Relaxed surfaces of Pd8Al4Zn3Ge (Pm-3m)

Miller indices refer to the conventional cell with roughly a = 6.1 Å. A slab's termination, or an adsorbate's site, needn't be the most stable one. Unless it was free, the lattice is the bulk crystal's, which may come from another functional.

A (100) slab (8 Al, 2 Ge, 16 Pd and 6 Zn atoms), relaxed in RPBE with the first 20 atoms held:
32
Lattice="6.2118 0 0 0 6.2118 0 0 0 26.7037" pbc="T T F"
Pd 1.561 1.561 10.229
Pd 4.65 1.561 10.229
Pd 1.561 4.65 10.229
Pd 4.65 4.65 10.229
Al 0 0 11.79
Zn 3.106 0 11.79
Zn 0 3.106 11.79
Al 3.106 3.106 11.79
Pd 1.561 1.561 13.352
Pd 4.65 1.561 13.352
Pd 1.561 4.65 13.352
Pd 4.65 4.65 13.352
Zn 0 0 14.896
Al 3.106 0 14.896
Al 0 3.106 14.896
Ge 3.106 3.106 14.896
Pd 1.561 1.561 16.441
Pd 4.65 1.561 16.441
Pd 1.561 4.65 16.441
Pd 4.65 4.65 16.441
Pd 4.473 1.589 7.405
Pd 4.473 4.623 7.405
Ge 2.495 3.106 7.95
Zn 0.033 0 8.61
Al 6.127 3.106 8.7
Al 3.08 0 8.795
Al 0.058 0 17.941
Al 3.07 3.106 18.033
Zn 3.236 0 18.096
Zn 6.081 3.106 18.099
Pd 1.543 1.54 19.35
Pd 1.543 4.672 19.35

A (100) slab (8 Al, 2 Ge, 16 Pd and 6 Zn atoms), relaxed in RPBE with the first 22 atoms held:
32
Lattice="6.2118 0 0 0 6.2118 0 0 0 26.7037" pbc="T T F"
Pd 4.473 1.589 6.155
Pd 4.473 4.623 6.155
Ge 2.495 3.106 6.7
Zn 0.033 0 7.36
Al 3.08 0 7.545
Al 6.127 3.106 7.45
Pd 1.561 1.561 8.979
Pd 4.65 1.561 8.979
Pd 1.561 4.65 8.979
Pd 4.65 4.65 8.979
Al 0 0 10.54
Zn 3.106 0 10.54
Zn 0 3.106 10.54
Al 3.106 3.106 10.54
Pd 1.561 1.561 12.102
Pd 4.65 1.561 12.102
Pd 1.561 4.65 12.102
Pd 4.65 4.65 12.102
Zn 0 0 13.646
Al 3.106 0 13.646
Al 0 3.106 13.646
Ge 3.106 3.106 13.646
Pd 1.574 1.568 15.079
Pd 1.574 4.644 15.079
Pd 4.666 1.553 15.364
Pd 4.666 4.659 15.364
Al 0.138 0 16.696
Al 3.024 3.106 16.783
Zn 3.187 0 16.875
Zn 6.16 3.106 16.866
Pd 1.557 1.542 18.143
Pd 1.557 4.67 18.143

A (100) slab with CO added as an adsorbate (8 Al, 1 C, 2 Ge, 1 O, 16 Pd and 6 Zn atoms), relaxed in RPBE with the first 22 atoms held:
34
Lattice="6.2118 0 0 0 6.2118 0 0 0 26.7037" pbc="T T F"
Pd 4.473 1.589 6.155
Pd 4.473 4.623 6.155
Ge 2.495 3.106 6.7
Zn 0.033 0 7.36
Al 3.08 0 7.545
Al 6.127 3.106 7.45
Pd 1.561 1.561 8.979
Pd 4.65 1.561 8.979
Pd 1.561 4.65 8.979
Pd 4.65 4.65 8.979
Al 0 0 10.54
Zn 3.106 0 10.54
Zn 0 3.106 10.54
Al 3.106 3.106 10.54
Pd 1.561 1.561 12.102
Pd 4.65 1.561 12.102
Pd 1.561 4.65 12.102
Pd 4.65 4.65 12.102
Zn 0 0 13.646
Al 3.106 0 13.646
Al 0 3.106 13.646
Ge 3.106 3.106 13.646
Pd 1.572 4.637 15.084
Pd 1.571 1.569 15.193
Pd 4.663 1.557 15.292
Pd 4.658 4.665 15.268
Al 0.064 6.177 16.647
Al 3.094 3.138 16.743
Zn 6.096 3.131 16.826
Zn 3.232 6.206 16.834
Pd 1.538 1.551 18.083
Pd 1.557 4.673 18.054
C 1.465 1.557 20.027
O 1.445 1.556 21.18

A (100) slab with CO added as an adsorbate (8 Al, 1 C, 2 Ge, 1 O, 16 Pd and 6 Zn atoms), relaxed in RPBE with the first 22 atoms held:
34
Lattice="6.2118 0 0 0 6.2118 0 0 0 26.7037" pbc="T T F"
Pd 1.543 1.54 6.104
Pd 1.543 4.672 6.104
Zn 3.236 0 7.358
Al 3.07 3.106 7.42
Zn 6.081 3.106 7.355
Al 0.058 0 7.513
Pd 1.561 1.561 9.013
Pd 4.65 1.561 9.013
Pd 1.561 4.65 9.013
Pd 4.65 4.65 9.013
Zn 0 0 10.557
Al 3.106 0 10.557
Al 0 3.106 10.557
Ge 3.106 3.106 10.557
Pd 1.561 1.561 12.102
Pd 4.65 1.561 12.102
Pd 1.561 4.65 12.102
Pd 4.65 4.65 12.102
Al 0 0 13.663
Zn 3.106 0 13.663
Zn 0 3.106 13.663
Al 3.106 3.106 13.663
Pd 4.645 1.581 15.131
Pd 4.645 4.63 15.131
Pd 1.574 1.62 15.27
Pd 1.574 4.59 15.271
Al 3.114 0 16.535
Zn 0.099 0 16.689
Al 6.084 3.105 16.75
Ge 2.85 3.105 17.21
Pd 4.579 1.383 18.086
Pd 4.58 4.826 18.086
C 4.791 6.208 19.647
O 4.958 6.211 20.802

A (100) slab with CO added as an adsorbate (8 Al, 1 C, 2 Ge, 1 O, 16 Pd and 6 Zn atoms), relaxed in RPBE with the first 22 atoms held:
34
Lattice="6.2118 0 0 0 6.2118 0 0 0 26.7037" pbc="T T F"
Pd 4.473 1.589 6.155
Pd 4.473 4.623 6.155
Ge 2.495 3.106 6.7
Zn 0.033 0 7.36
Al 3.08 0 7.545
Al 6.127 3.106 7.45
Pd 1.561 1.561 8.979
Pd 4.65 1.561 8.979
Pd 1.561 4.65 8.979
Pd 4.65 4.65 8.979
Al 0 0 10.54
Zn 3.106 0 10.54
Zn 0 3.106 10.54
Al 3.106 3.106 10.54
Pd 1.561 1.561 12.102
Pd 4.65 1.561 12.102
Pd 1.561 4.65 12.102
Pd 4.65 4.65 12.102
Zn 0 0 13.646
Al 3.106 0 13.646
Al 0 3.106 13.646
Ge 3.106 3.106 13.646
Pd 1.581 1.561 15.113
Pd 1.581 4.651 15.113
Pd 4.661 1.608 15.307
Pd 4.661 4.604 15.307
Al 0.035 0 16.577
Zn 3.242 0 16.755
Al 3.014 3.106 16.832
Zn 6.198 3.106 16.876
Pd 1.534 1.385 18.135
Pd 1.534 4.827 18.135
C 1.689 0 19.696
O 1.837 0 20.854

A (100) slab (8 Al, 2 Ge, 16 Pd and 6 Zn atoms), relaxed in RPBE with the first 22 atoms held:
32
Lattice="6.2118 0 0 0 6.2118 0 0 0 26.7037" pbc="T T F"
Pd 1.543 1.54 6.104
Pd 1.543 4.672 6.104
Zn 3.236 0 7.358
Al 3.07 3.106 7.42
Zn 6.081 3.106 7.355
Al 0.058 0 7.513
Pd 1.561 1.561 9.013
Pd 4.65 1.561 9.013
Pd 1.561 4.65 9.013
Pd 4.65 4.65 9.013
Zn 0 0 10.557
Al 3.106 0 10.557
Al 0 3.106 10.557
Ge 3.106 3.106 10.557
Pd 1.561 1.561 12.102
Pd 4.65 1.561 12.102
Pd 1.561 4.65 12.102
Pd 4.65 4.65 12.102
Al 0 0 13.663
Zn 3.106 0 13.663
Zn 0 3.106 13.663
Al 3.106 3.106 13.663
Pd 4.661 1.572 15.097
Pd 4.662 4.639 15.098
Pd 1.586 1.581 15.285
Pd 1.585 4.629 15.287
Al 3.141 6.211 16.612
Al 6.106 3.104 16.697
Zn 0.015 6.21 16.794
Ge 2.514 3.103 17.475
Pd 4.499 1.596 17.997
Pd 4.498 4.611 17.995
